Relaxed structures from a DFT study of Ag on In's site in free-standing monolayer InSe

They can include metastable forms and reference structures, such as a clean host or a free molecule. Learned potentials proposed many of the starting structures, and made any amorphous part.

A slab (AgIn71Se72, charge -1, net moment 1 μB), relaxed in HSE06:
144
Lattice="24.2335 0 0 -12.1167 20.9868 0 0 0 21" pbc="T T F"
Se 7.977 16.204 7.472
Se 5.905 19.793 7.471
Se 9.978 19.752 7.523
Se 20.216 2.47 7.645
Se 3.965 16.28 7.649
Se 12.246 16.273 7.644
Se 16.129 2.357 7.71
Se 6.021 12.756 7.706
Se 10.105 12.79 7.71
Se 1.94 19.823 7.706
Se 12.067 2.336 7.774
Se 10.064 5.811 7.803
Se 14.118 5.836 7.757
Se 18.17 5.865 7.754
Se -4.032 9.329 7.781
Se -0.007 9.273 7.843
Se 4.004 9.257 7.818
Se 8.056 9.283 7.775
Se 12.113 9.309 7.757
Se 16.157 9.328 7.762
Se -6.053 12.831 7.781
Se -2.038 12.814 7.794
Se 1.982 12.781 7.756
Se 14.164 12.803 7.753
Se -4.089 16.344 7.842
Se -0.058 16.312 7.755
Se -2.098 19.826 7.817
Se 8.005 2.322 7.881
Se -2.001 5.805 7.87
Se 6.013 5.772 7.881
Se -8.09 16.352 7.87
Se 3.945 2.277 8.05
Se 1.975 5.7 7.98
Se -6.193 19.847 7.979
Se -0.063 2.17 8.232
Se -10.27 19.848 8.234
In 20.027 0.03 8.635
In 10.04 17.328 8.635
In 6.034 17.475 8.775
In 4.018 13.968 8.95
In 8.049 13.962 8.9
In 1.989 17.483 8.95
In 3.999 20.976 8.898
In 12.073 0 9.02
In 14.11 3.499 8.995
In 18.162 3.513 8.959
In 12.099 6.986 9.026
In 16.141 7 9.014
In 20.184 7.006 9.044
In -6.06 10.493 9.024
In 6.036 10.456 9.021
In 10.085 10.47 8.996
In 14.132 10.48 9.014
In -0.011 13.985 9.021
In 12.124 13.973 8.958
In 16.159 13.977 9.044
In 10.064 3.488 9.072
In 4.008 6.955 9.135
In 8.052 6.972 9.073
In -2.023 10.486 9.059
In 2.007 10.473 9.062
In -4.047 13.992 9.059
In -2.043 17.489 9.061
In -4.089 20.98 9.135
In 6.014 3.473 9.196
In 22.113 3.522 9.202
In -0.013 6.976 9.17
In 14.106 17.39 9.201
In -6.082 17.488 9.17
In 11.711 20.754 9.201
In 3.984 0.005 9.401
In 1.997 3.447 9.4
In 20.183 0.136 11.407
In 10.21 17.413 11.406
In 6.117 17.522 11.581
Se 10.644 20.138 11.592
In 4.068 14.02 11.75
In 8.115 14.063 11.707
In 2.059 17.5 11.749
In 4.119 20.983 11.706
In 12.167 0.002 11.82
In 14.144 3.496 11.796
In 18.198 3.499 11.768
In -4.046 7.029 11.843
In 12.117 6.996 11.828
In 16.154 6.993 11.815
In -6.056 10.495 11.825
In 6.085 10.536 11.821
In 10.099 10.501 11.796
In 14.133 10.493 11.815
In -8.053 13.969 11.843
In 0.025 14.005 11.823
In 12.129 14.011 11.768
In 10.105 3.497 11.874
In 4.06 7.045 11.933
In 8.081 7.003 11.874
In -2.013 10.508 11.861
In 2.038 10.523 11.864
In -4.023 13.989 11.861
In -1.985 17.49 11.863
In -3.985 20.981 11.933
In -1.993 3.535 12.003
In 6.051 3.494 12
In 0.003 7.023 11.972
In -10.052 17.492 12.002
In -6.032 17.478 11.972
In 2 3.539 12.197
In -8.05 20.95 12.197
Se 8.185 16.476 12.845
Se 6.243 19.837 12.844
Se 4.144 16.384 12.935
Se 20.17 2.222 13.015
Se 16.184 2.305 12.995
Se 6.115 12.912 13.004
Se 10.088 12.863 12.996
Se 12.009 16.357 13.014
Se 2.123 19.827 13.004
Ag 0.467 0.268 13.082
Se 12.154 2.327 13.084
Se 10.115 5.84 13.111
Se 14.142 5.819 13.067
Se 18.171 5.808 13.059
Se 12.111 9.338 13.068
Se 16.151 9.325 13.07
Se -4.05 9.353 13.103
Se 0.012 9.396 13.147
Se 4.081 9.411 13.125
Se 8.092 9.362 13.084
Se -6.042 12.803 13.103
Se -1.986 12.845 13.1
Se 14.116 12.833 13.058
Se 2.072 12.882 13.066
Se -3.974 16.299 13.146
Se 0.075 16.34 13.065
Se -1.925 19.816 13.124
Se 8.124 2.334 13.182
Se -2.079 5.915 13.181
Se 6.083 5.869 13.182
Se -8.033 16.229 13.181
Se 2.061 5.971 13.262
Se -5.914 19.786 13.263
Se 4.082 2.357 13.357
Se -0.061 2.692 13.529
Se -9.814 19.586 13.528

A slab (AgIn71Se72, charge -2), relaxed in HSE06:
144
Lattice="24.2335 0 0 -12.1167 20.9868 0 0 0 21" pbc="T T F"
Se 0 2.323 7.738
Se -10.105 19.825 7.737
Se 10.105 19.826 7.737
Se 4.012 2.316 7.825
Se 8.067 2.332 7.776
Se 12.117 2.333 7.773
Se 16.166 2.332 7.776
Se 20.222 2.316 7.826
Se -2.017 5.814 7.803
Se 2.017 5.814 7.803
Se 6.052 5.821 7.776
Se 10.095 5.829 7.771
Se 14.138 5.829 7.771
Se 18.181 5.821 7.777
Se -4.038 9.325 7.773
Se 0 9.322 7.781
Se 4.038 9.325 7.773
Se 8.078 9.328 7.774
Se 12.117 9.33 7.771
Se 16.155 9.328 7.773
Se -6.06 12.828 7.773
Se -2.02 12.825 7.778
Se 2.021 12.825 7.778
Se 6.06 12.828 7.773
Se 10.102 12.835 7.777
Se 14.131 12.835 7.776
Se -8.09 16.333 7.802
Se -4.044 16.326 7.78
Se 0 16.325 7.778
Se 4.044 16.326 7.781
Se 8.09 16.333 7.803
Se 12.117 16.354 7.826
Se -6.073 19.827 7.802
Se -2.023 19.821 7.772
Se 2.023 19.821 7.773
Se 6.073 19.827 7.803
In 6.026 3.48 9.04
In 10.085 3.491 9.022
In 14.148 3.491 9.023
In 18.207 3.48 9.04
In -4.026 6.984 9.034
In 0 6.979 9.049
In 4.026 6.984 9.034
In 8.065 6.989 9.023
In 12.117 6.996 9.02
In 16.168 6.989 9.023
In -6.053 10.497 9.022
In -2.018 10.487 9.029
In 2.018 10.487 9.029
In 6.053 10.497 9.023
In 10.097 10.508 9.023
In 14.137 10.508 9.022
In -8.082 14.009 9.033
In -4.044 13.996 9.028
In 0 13.992 9.028
In 4.044 13.996 9.029
In 8.082 14.009 9.034
In 12.117 14.028 9.04
In -6.073 17.498 9.049
In -2.026 17.492 9.028
In 2.026 17.492 9.029
In 6.073 17.498 9.05
In -4.056 20.983 9.033
In 0 20.982 9.022
In 4.056 20.983 9.034
In -1.946 3.451 9.076
In 1.946 3.451 9.076
In -10.101 17.576 9.076
In 10.101 17.576 9.075
In -8.155 20.947 9.076
In 8.155 20.947 9.076
In 0 0 9.31
In 6.023 3.477 11.834
In 10.086 3.492 11.82
In 14.148 3.491 11.821
In 18.211 3.477 11.835
In -4.026 6.988 11.829
In 4.026 6.988 11.829
In 8.066 6.989 11.82
In 12.117 6.996 11.817
In 16.167 6.989 11.821
In -6.054 10.496 11.82
In -2.018 10.488 11.828
In 2.018 10.488 11.828
In 6.054 10.496 11.82
In 10.097 10.507 11.821
In 14.136 10.507 11.82
In -8.078 14.006 11.829
In -4.043 13.995 11.828
In 0 13.992 11.826
In 4.043 13.995 11.829
In 8.078 14.006 11.83
In 12.117 14.033 11.835
In -6.074 17.498 11.85
In -2.025 17.491 11.828
In 2.025 17.491 11.828
In -4.051 20.98 11.828
In 0 20.982 11.82
In 4.052 20.98 11.829
In -1.917 3.43 11.886
In 1.916 3.43 11.886
In 0 6.978 11.85
In 6.074 17.498 11.851
In -10.105 17.613 11.886
In 10.105 17.613 11.886
In -8.188 20.932 11.887
In 8.188 20.932 11.887
Ag 0 -0.002 11.998
Se 4.029 2.327 13.083
Se 8.078 2.334 13.078
Se 12.117 2.333 13.067
Se 16.155 2.334 13.078
Se 20.204 2.326 13.083
Se -2.034 5.846 13.085
Se 2.034 5.846 13.085
Se 6.06 5.829 13.078
Se 10.098 5.83 13.069
Se 14.135 5.83 13.069
Se 18.174 5.829 13.078
Se -4.044 9.334 13.078
Se 0 9.338 13.084
Se 4.044 9.334 13.079
Se 8.079 9.327 13.067
Se 12.117 9.327 13.069
Se 16.155 9.327 13.067
Se -6.055 12.818 13.078
Se -2.019 12.826 13.076
Se 2.019 12.826 13.076
Se 6.055 12.818 13.079
Se 10.099 12.825 13.079
Se 14.135 12.825 13.078
Se -8.071 16.303 13.085
Se -4.03 16.318 13.084
Se 0 16.323 13.076
Se 4.03 16.318 13.085
Se 8.071 16.303 13.086
Se 12.117 16.335 13.083
Se -6.037 19.825 13.085
Se -2.011 19.822 13.078
Se 2.011 19.822 13.078
Se 6.037 19.825 13.085
Se 0 2.407 13.262
Se -10.032 19.783 13.263
Se 10.032 19.783 13.263

A slab (AgIn71Se72, charge +2), relaxed in rev-vdW-DF2:
144
Lattice="24.2958 0 0 -12.1479 21.0408 0 0 0 21" pbc="T T F"
Se 10.283 19.662 7.183
Se 8.032 16.186 7.293
Se 5.75 19.734 7.31
Se 12.33 16.238 7.492
Se 3.93 16.264 7.497
Se 6.028 12.758 7.604
Se 10.149 12.781 7.605
Se 1.951 19.886 7.615
Se 12.112 2.35 7.739
Se 16.223 2.432 7.738
Se 8.078 9.29 7.704
Se 12.162 9.31 7.703
Se -6.048 12.812 7.735
Se -2.049 12.801 7.749
Se 1.963 12.768 7.679
Se 14.236 12.784 7.675
Se -0.063 16.337 7.665
Se -2.095 19.877 7.743
Se 8.029 2.332 7.82
Se 6.022 5.791 7.828
Se 10.101 5.826 7.757
Se 14.184 5.849 7.78
Se -0.038 9.24 7.844
Se 4 9.262 7.76
Se 16.235 9.295 7.765
Se -8.074 16.363 7.75
Se -4.088 16.363 7.762
In 8.039 20.699 7.776
Se 18.28 5.756 7.897
Se -4.038 9.255 7.853
Se -6.191 19.893 7.876
Se 3.944 2.308 7.994
Se -2.069 5.681 8.034
Se 1.952 5.709 8.008
Se -10.239 19.884 8.105
Se -0.11 2.284 8.193
In 10.124 17.238 8.506
In 6.041 17.338 8.639
In 8.079 13.932 8.815
In 16.079 0.047 8.895
In 12.181 13.943 8.894
In 4.01 13.955 8.885
In 1.986 17.512 8.876
In 14.1 3.521 9.049
In 12.12 7.007 9.041
In 6.05 10.459 8.983
In 10.116 10.468 8.961
In 14.18 10.474 9.01
In -8.074 13.993 9.002
In -4.051 14.014 9.041
In -0.018 14.004 8.985
In -2.047 17.525 9.018
In 11.839 20.874 9.046
In -0.057 21.037 8.998
In 10.079 3.504 9.063
In 4.031 6.979 9.143
In 8.074 6.986 9.056
In 16.197 7.004 9.1
In -6.066 10.503 9.072
In -2.03 10.5 9.107
In 2.006 10.473 9.055
In 14.175 17.385 9.099
In -6.082 17.525 9.11
In -4.096 21.031 9.1
Se 20.185 1.848 9.188
In 6.043 3.492 9.177
In -0.023 6.985 9.256
In 20.234 6.992 9.251
In 4.05 0.015 9.351
In 17.906 3.618 9.394
In 2.053 3.461 9.456
In -1.835 3.628 9.674
In 10.206 17.414 11.295
In 6.152 17.531 11.425
Se 10.569 20.273 11.37
In 20.359 0.471 11.551
In 8.135 14.075 11.632
In 16.203 0.083 11.695
In 4.088 14.075 11.691
In 12.156 14.052 11.709
In 2.061 17.556 11.68
In 12.178 0.01 11.808
In 12.126 7.034 11.849
In 10.12 10.528 11.769
In 14.151 10.547 11.817
In 6.103 10.562 11.789
In -8.075 14.03 11.809
In -4.031 14.045 11.849
In 0.03 14.06 11.793
In -1.992 17.544 11.825
In 8.134 -0.001 11.909
In 10.112 3.519 11.871
In 14.144 3.528 11.868
In 8.1 7.028 11.866
In 4.088 7.076 11.947
In 16.175 7.067 11.918
In -6.08 10.564 11.876
In -2.005 10.576 11.913
In 2.066 10.58 11.862
In -10.073 17.537 11.894
In -6.05 17.535 11.92
In 6.077 3.515 11.988
In -4.057 7.1 12.056
In 0.026 7.104 12.071
In 18.142 3.643 12.195
In -8.072 21.02 12.152
In 2.023 3.533 12.278
In -1.88 3.693 12.475
Se 6.342 19.976 12.559
Se 8.194 16.538 12.781
Ag 0.355 0.311 12.886
Se 12.015 16.446 12.948
Se 4.197 16.486 12.88
Se 10.109 12.919 12.979
Se 6.135 12.968 12.984
Se 2.133 19.872 13.009
Se 12.15 2.325 13.135
Se 8.111 9.402 13.1
Se 12.127 9.389 13.108
Se -6.069 12.895 13.146
Se -1.978 12.933 13.145
Se 14.137 12.911 13.064
Se 2.103 12.963 13.071
Se 0.096 16.41 13.056
Se -1.942 19.869 13.135
Se 8.138 2.335 13.207
Se 16.123 2.272 13.209
Se 6.108 5.887 13.222
Se 10.127 5.859 13.155
Se 14.15 5.856 13.157
Se 16.165 9.416 13.16
Se -4.059 9.472 13.233
Se 0.048 9.491 13.234
Se 4.106 9.457 13.16
Se -8.078 16.311 13.164
Se -3.989 16.369 13.151
Se 20.237 2.374 13.335
Se 2.091 5.99 13.333
Se -5.957 19.837 13.266
Se 4.128 2.346 13.398
Se 18.173 5.986 13.369
Se -9.964 19.687 13.385
Se -2.039 6.111 13.487
Se 0.068 2.642 13.817

A slab (AgIn71Se72, charge +1, net moment 1 μB), relaxed in rev-vdW-DF2:
144
Lattice="24.2958 0 0 -12.1479 21.0408 0 0 0 21" pbc="T T F"
Se 7.996 16.249 7.523
Se 5.922 19.84 7.523
Se 10.035 19.82 7.494
Se 16.162 2.362 7.704
Se 20.252 2.469 7.673
Se 18.213 5.88 7.74
Se 6.04 12.795 7.711
Se 10.126 12.816 7.704
Se 14.199 12.833 7.74
Se 3.976 16.322 7.651
Se 12.265 16.303 7.672
Se 1.953 19.874 7.711
Se 12.101 2.34 7.773
Se -2.005 5.846 7.827
Se 10.092 5.826 7.796
Se 14.153 5.85 7.754
Se -0.001 9.31 7.824
Se 4.022 9.291 7.81
Se 8.077 9.309 7.772
Se 12.143 9.331 7.754
Se -4.042 9.357 7.773
Se 16.196 9.35 7.759
Se 1.997 12.822 7.758
Se -6.066 12.862 7.773
Se -2.035 12.852 7.791
Se -8.088 16.381 7.827
Se -4.085 16.384 7.824
Se -0.045 16.359 7.758
Se -2.091 19.878 7.811
Se 8.037 2.329 7.862
Se 1.987 5.738 7.938
Se 6.036 5.795 7.862
Se -6.185 19.893 7.938
Se 3.978 2.296 8.001
Se -0.043 2.218 8.173
Se -10.248 19.894 8.173
In 20.111 0.012 8.653
In 10.067 17.409 8.653
In 6.028 17.507 8.845
In 16.139 0.006 8.955
In 14.139 3.512 9.033
In 18.175 3.537 8.997
In 16.179 7.016 9.045
In 10.111 10.489 9.033
In 14.165 10.503 9.045
In 4.035 14.007 8.996
In 8.075 13.973 8.954
In 12.151 13.971 8.997
In 2 17.531 8.996
In 12.109 0.003 9.058
In 10.094 3.5 9.102
In 8.078 6.991 9.102
In 12.128 7.002 9.06
In 20.232 7.027 9.063
In -2.024 10.515 9.083
In 2.019 10.505 9.09
In 6.057 10.485 9.058
In 18.219 10.519 9.051
In -4.054 14.03 9.083
In -0.004 14.025 9.056
In 16.202 14.008 9.063
In -2.04 17.536 9.09
In 6.048 3.491 9.207
In 22.186 3.564 9.179
In -0.007 7.007 9.173
In 4.028 6.98 9.151
In 14.18 17.431 9.18
In -6.083 17.531 9.173
In 11.808 20.844 9.169
In -4.089 21.038 9.152
In 4.032 0.018 9.376
In 2.032 3.483 9.376
In 20.242 0.146 11.455
In 10.248 17.456 11.454
Se 10.745 20.231 11.608
In 6.116 17.558 11.651
In 16.257 0.015 11.765
In 14.169 3.51 11.84
In 18.206 3.532 11.809
In 10.124 10.516 11.84
In 12.162 14.001 11.808
In 4.083 14.056 11.802
In 8.142 14.072 11.765
In 2.067 17.548 11.802
In 12.196 0.005 11.866
In 10.127 3.507 11.91
In 8.101 7.016 11.91
In 12.144 7.011 11.868
In 16.189 7.011 11.853
In -4.064 7.053 11.868
In -6.072 10.521 11.858
In -2.015 10.535 11.891
In 2.047 10.548 11.897
In 14.167 10.514 11.852
In 6.103 10.559 11.866
In -8.071 13.995 11.868
In -4.032 14.028 11.891
In 0.029 14.044 11.863
In -1.989 17.539 11.897
In 8.148 0 11.957
In 6.074 3.507 12.018
In -2.033 3.598 11.979
In 0.005 7.048 11.981
In 4.074 7.056 11.957
In -10.049 17.481 11.98
In -6.042 17.52 11.981
In 2.024 3.554 12.177
In -8.059 21.016 12.177
Se 8.219 16.518 12.913
Se 6.267 19.899 12.913
Ag 0.539 0.31 13.032
Se 4.15 16.423 13.042
Se 16.216 2.322 13.093
Se 20.225 2.253 13.051
Se 14.177 5.837 13.145
Se 18.219 5.835 13.138
Se 16.194 9.35 13.139
Se 12.143 9.359 13.145
Se 2.079 12.911 13.141
Se 6.131 12.941 13.097
Se 10.119 12.882 13.093
Se 14.163 12.86 13.138
Se 0.073 16.385 13.141
Se 12.063 16.388 13.052
Se 2.125 19.879 13.097
Se 8.137 2.337 13.249
Se 12.178 2.335 13.163
Se -2.08 5.939 13.241
Se 6.093 5.878 13.249
Se 10.137 5.853 13.187
Se -4.057 9.376 13.167
Se 0.014 9.412 13.209
Se 4.089 9.424 13.194
Se 8.112 9.379 13.163
Se -6.056 12.838 13.167
Se -1.991 12.877 13.164
Se -8.045 16.27 13.241
Se -3.989 16.346 13.209
Se -1.942 19.869 13.194
Se 2.054 5.969 13.313
Se -5.951 19.835 13.313
Se 4.083 2.357 13.396
Se -0.087 2.677 13.504
Se -9.872 19.626 13.506

A slab (AgIn71Se72), relaxed in rev-vdW-DF2:
144
Lattice="24.2958 0 0 -12.1479 21.0408 0 0 0 21" pbc="T T F"
Se 5.922 19.842 7.449
Se 7.997 16.249 7.451
Se 10.022 19.813 7.517
Se 20.262 2.468 7.612
Se 3.977 16.323 7.624
Se 12.269 16.314 7.613
Se 12.1 2.34 7.74
Se 16.17 2.359 7.68
Se 14.156 5.85 7.724
Se 18.215 5.877 7.721
Se 8.077 9.309 7.741
Se 12.144 9.334 7.724
Se -4.043 9.354 7.745
Se 16.197 9.352 7.73
Se 1.988 12.816 7.723
Se 6.036 12.791 7.677
Se 10.128 12.825 7.682
Se 14.197 12.837 7.723
Se -6.069 12.863 7.746
Se -0.055 16.355 7.724
Se 1.947 19.873 7.677
Se 8.03 2.328 7.842
Se -2.005 5.821 7.828
Se 6.032 5.79 7.841
Se 10.092 5.827 7.768
Se -0.006 9.3 7.805
Se 4.015 9.285 7.781
Se -2.042 12.848 7.759
Se -8.109 16.394 7.829
Se -4.097 16.385 7.806
Se -2.1 19.875 7.782
Se 1.98 5.718 7.934
Se -6.205 19.896 7.935
Se 3.96 2.286 7.999
Se -0.057 2.18 8.196
Se -10.289 19.9 8.198
In 20.083 0.024 8.65
In 10.063 17.38 8.652
In 6.051 17.521 8.79
In 8.068 13.999 8.91
In 4.01 21.028 8.909
In 12.105 0 9.023
In 14.146 3.507 8.999
In 18.208 3.519 8.964
In 12.132 7.004 9.028
In 16.184 7.017 9.017
In 20.237 7.023 9.042
In -6.075 10.519 9.026
In 6.052 10.483 9.023
In 10.111 10.497 9
In 14.168 10.507 9.018
In -0.011 14.021 9.025
In 4.029 14.004 8.957
In 12.152 14.01 8.966
In 16.201 14.014 9.044
In 1.995 17.528 8.957
In 10.092 3.497 9.072
In 4.018 6.975 9.129
In 8.075 6.991 9.072
In -2.029 10.513 9.059
In 2.013 10.502 9.063
In -4.057 14.027 9.059
In -2.047 17.533 9.063
In -4.098 21.033 9.13
In 6.031 3.482 9.188
In 22.166 3.531 9.192
In -0.013 6.995 9.164
In 14.141 17.43 9.194
In -6.097 17.532 9.165
In 11.759 20.816 9.243
In 4.001 0.009 9.39
In 2.008 3.461 9.39
In 20.235 0.129 11.43
In 10.23 17.462 11.431
In 6.13 17.566 11.6
In 8.136 14.099 11.722
Se 10.69 20.2 11.664
In 4.13 21.037 11.721
In 12.2 0.003 11.828
In 14.18 3.506 11.804
In 18.246 3.508 11.778
In -4.053 7.047 11.847
In 12.15 7.015 11.835
In 16.197 7.011 11.823
In -6.07 10.523 11.832
In 10.126 10.528 11.805
In 14.17 10.521 11.824
In 6.103 10.564 11.828
In -8.071 14.007 11.848
In 0.024 14.041 11.831
In 12.161 14.048 11.78
In 4.077 14.053 11.761
In 2.061 17.545 11.761
In 10.133 3.507 11.878
In 8.104 7.021 11.878
In 4.074 7.064 11.933
In -2.018 10.535 11.866
In 2.043 10.548 11.869
In -4.033 14.026 11.866
In -1.991 17.536 11.87
In -3.993 21.037 11.934
In -2.007 3.544 11.994
In 6.071 3.505 11.998
In 0.006 7.038 11.971
In -10.082 17.53 11.996
In -6.05 17.527 11.973
In 2.014 3.547 12.19
In -8.069 21.011 12.19
Se 8.201 16.516 12.902
Se 6.255 19.885 12.903
Ag 0.56 0.324 13.047
Se 16.225 2.312 13.041
Se 10.115 12.895 13.043
Se 4.151 16.424 12.985
Se 20.222 2.228 13.062
Se 12.185 2.335 13.127
Se 14.18 5.835 13.111
Se 18.221 5.825 13.101
Se 16.195 9.35 13.113
Se -4.058 9.376 13.144
Se 8.114 9.385 13.127
Se 12.143 9.362 13.112
Se -6.057 12.838 13.145
Se -1.992 12.877 13.142
Se 2.076 12.912 13.11
Se 6.131 12.945 13.052
Se 14.155 12.868 13.102
Se 0.073 16.382 13.11
Se 12.04 16.399 13.064
Se 2.128 19.878 13.051
Se 8.147 2.341 13.219
Se -2.081 5.926 13.217
Se 6.1 5.885 13.219
Se 10.142 5.856 13.152
Se 0.012 9.416 13.185
Se 4.094 9.436 13.165
Se -8.056 16.276 13.219
Se -3.987 16.344 13.186
Se -1.929 19.868 13.166
Se 2.07 5.985 13.296
Se -5.929 19.841 13.298
Se 4.099 2.367 13.392
Se -0.064 2.701 13.551
Se -9.841 19.635 13.551

A slab (AgIn71Se72, charge -1, net moment 1 μB), relaxed in rev-vdW-DF2:
144
Lattice="24.2958 0 0 -12.1479 21.0408 0 0 0 21" pbc="T T F"
Se 4.039 2.331 7.819
Se 8.093 2.336 7.797
Se 12.148 2.338 7.785
Se 16.203 2.336 7.796
Se 20.257 2.331 7.82
Se -2.02 5.839 7.803
Se 2.021 5.839 7.803
Se 6.07 5.84 7.795
Se 10.122 5.844 7.784
Se 14.174 5.844 7.784
Se 18.226 5.84 7.796
Se 0 9.343 7.802
Se -4.048 9.351 7.788
Se 4.048 9.351 7.786
Se 8.1 9.351 7.784
Se 12.148 9.353 7.784
Se 16.197 9.351 7.785
Se -6.074 12.86 7.789
Se -2.025 12.858 7.791
Se 2.025 12.858 7.79
Se 6.074 12.86 7.787
Se 10.126 12.864 7.796
Se 14.171 12.864 7.798
Se -8.101 16.371 7.807
Se -4.057 16.369 7.805
Se 0 16.365 7.791
Se 4.057 16.369 7.802
Se 8.102 16.371 7.804
Se 12.148 16.378 7.821
Se -6.08 19.87 7.806
Se -2.026 19.871 7.789
Se 2.026 19.871 7.787
Se 6.081 19.871 7.804
Se 0 2.307 7.938
Se -10.148 19.886 7.941
Se 10.15 19.887 7.939
In 12.148 -0.002 9.073
In 2.038 3.518 9.15
In 6.061 3.499 9.092
In 10.12 3.504 9.075
In 14.176 3.504 9.075
In 18.235 3.499 9.092
In -4.041 7.011 9.084
In 0 7.001 9.103
In 4.042 7.011 9.083
In 8.095 7.012 9.074
In 12.148 7.013 9.071
In 16.202 7.011 9.074
In -6.073 10.52 9.074
In -2.025 10.518 9.081
In 2.026 10.518 9.079
In 6.073 10.521 9.072
In 10.123 10.525 9.075
In 14.173 10.525 9.075
In -8.096 14.034 9.087
In -4.051 14.027 9.083
In 0 14.027 9.079
In 4.052 14.028 9.08
In 8.097 14.034 9.084
In 12.148 14.042 9.094
In -6.085 17.54 9.107
In -2.026 17.535 9.082
In 2.027 17.535 9.081
In 6.085 17.54 9.105
In -4.054 21.035 9.086
In 4.055 21.035 9.084
In 4.067 0.006 9.152
In 20.23 0.006 9.151
In 22.258 3.518 9.15
In 10.12 17.516 9.152
In 14.176 17.516 9.154
In 0.001 0 9.38
In 12.148 -0.001 11.878
In 6.057 3.496 11.899
In 10.12 3.505 11.88
In 14.176 3.505 11.88
In 18.24 3.497 11.899
In -4.044 7.02 11.89
In 0 7.006 11.914
In 4.045 7.02 11.889
In 8.096 7.011 11.879
In 12.148 7.013 11.877
In 16.2 7.011 11.88
In -6.073 10.521 11.879
In -2.026 10.521 11.887
In 2.026 10.521 11.885
In 6.074 10.52 11.877
In 10.124 10.523 11.88
In 14.173 10.524 11.881
In -8.09 14.029 11.893
In -4.049 14.025 11.889
In 0 14.027 11.885
In 4.05 14.025 11.886
In 8.091 14.028 11.891
In 12.148 14.047 11.9
In -6.081 17.538 11.918
In -2.023 17.535 11.888
In 2.023 17.535 11.886
In 6.081 17.538 11.915
In -4.047 21.033 11.892
In 4.047 21.033 11.891
In -2.003 3.507 11.951
In 2.003 3.508 11.95
In -10.112 17.552 11.954
In 10.112 17.552 11.953
In -8.109 21.021 11.953
In 8.109 21.021 11.952
Ag -0.001 0.001 12.122
Se 4.06 2.344 13.213
Se 8.105 2.338 13.172
Se 12.148 2.339 13.167
Se 16.191 2.338 13.172
Se 20.236 2.344 13.214
Se 0 2.403 13.198
Se 10.125 5.846 13.167
Se 14.171 5.845 13.167
Se -2.042 5.887 13.207
Se 2.043 5.887 13.206
Se 6.078 5.85 13.171
Se 18.218 5.85 13.172
Se 12.148 9.349 13.167
Se -4.055 9.363 13.175
Se 0.001 9.366 13.176
Se 4.056 9.363 13.174
Se 8.1 9.351 13.166
Se 16.197 9.35 13.167
Se -6.067 12.846 13.177
Se 6.067 12.846 13.174
Se -2.022 12.859 13.175
Se 2.023 12.859 13.174
Se 10.12 12.852 13.172
Se 14.176 12.852 13.174
Se -8.071 16.328 13.211
Se 8.071 16.328 13.208
Se -4.037 16.358 13.179
Se 0 16.362 13.175
Se 4.037 16.358 13.176
Se 12.148 16.352 13.216
Se -10.068 19.84 13.198
Se 10.067 19.839 13.199
Se -6.028 19.866 13.21
Se -2.011 19.872 13.176
Se 2.011 19.871 13.175
Se 6.029 19.866 13.208
